Relaxed point defects in Hf6Ni7Ga16 (Fm-3m)

Each is one defect in a periodic cell, named by the atoms that it adds and removes. Nearby atoms may have rearranged, and its site needn't be the most stable one. Unless it was free, the lattice is the bulk crystal's, which may come from another functional.

One interstitial He atom (Ga32HeHf12Ni14), relaxed in r2SCAN with the lattice free:
59
Lattice="-5.984 0 5.9839 5.984 0 5.9839 0.0001 12.0197 0" pbc="T T T"
Ga 1.402 1.482 1.428
Ga 1.415 10.562 1.44
Ga 1.906 4.086 1.932
Ga 1.906 7.966 1.932
Hf -0.026 6.025 2.336
Ni 2.966 0.012 2.992
Ni -0.026 3.004 2.979
Ni 2.967 6.003 2.992
Ni -0.026 9.027 3.028
Hf -0.026 0.047 3.57
Ga -1.973 1.954 4.037
Ga 1.922 1.954 4.037
Ga -1.962 10.084 4.048
Ga 1.91 10.084 4.048
Ga 4.026 4.086 4.052
Ga 4.026 7.966 4.052
Ga -1.469 4.521 4.54
Ga 1.419 4.521 4.54
Ga -1.515 7.382 4.494
Ga 1.465 7.382 4.494
Ga 4.518 10.562 4.544
Ga 4.531 1.482 4.556
Hf -2.44 0.047 5.984
Hf 2.389 0.047 5.984
Hf -0.026 2.155 5.984
Ni -3.031 3.004 5.984
Ni 2.981 3.003 5.984
Hf 5.958 3.743 5.984
Ni -0.024 5.89 5.984
Hf -3.674 6.025 5.984
Hf 3.623 6.025 5.984
Hf 5.958 8.332 5.984
He -0.025 8.462 5.984
Ni -2.981 9.027 5.984
Ni 2.93 9.027 5.984
Hf -0.026 10.315 5.984
Ni 5.959 12.006 5.984
Ga 4.531 1.482 7.412
Ga -1.469 4.521 7.428
Ga 1.419 4.521 7.428
Ga 4.518 10.562 7.424
Ga -1.515 7.382 7.474
Ga 1.465 7.382 7.474
Ga -1.973 1.954 7.931
Ga 1.922 1.954 7.931
Ga 4.026 4.086 7.916
Ga 4.026 7.966 7.916
Ga -1.962 10.084 7.92
Ga 1.91 10.084 7.92
Hf -0.026 0.047 8.398
Ni -0.026 9.027 8.94
Ni 2.966 0.012 8.976
Ni -0.026 3.004 8.989
Ni 2.967 6.003 8.976
Hf -0.026 6.025 9.632
Ga 1.906 4.086 10.036
Ga 1.906 7.966 10.036
Ga 1.402 1.482 10.54
Ga 1.415 10.562 10.528
